Relaxed crystal structures

MoBO3 (P-62c), relaxed in r2SCAN:
{"group": "P-62c", "cell": {"a": 4.872, "c": 9.967}, "sites": [["Mo", "4f", "1/3", "2/3", 0.121], ["B", "2a", 0, 0, 0], ["B", "2d", "2/3", "1/3", 0.25], ["O", "6g", 0.2828, 0, 0], ["O", "6h", 0.3984, 0.3593, 0.25]]}

NiPdO3 (R-3), relaxed in r2SCAN:
{"group": "R-3", "cell": {"a": 5.079, "c": 13.678}, "sites": [["Ni", "6c", 0, 0, 0.3556], ["Pd", "6c", 0, 0, 0.1561], ["O", "18f", 0.3054, 0.0025, 0.2507]]}

BePdO3 (R-3c), relaxed in r2SCAN:
{"group": "R-3c", "cell": {"a": 4.782, "c": 13.889}, "sites": [["Pd", "6b", 0, 0, 0], ["Be", "6a", 0, 0, 0.25], ["O", "18e", 0.3223, 0, 0.25]]}
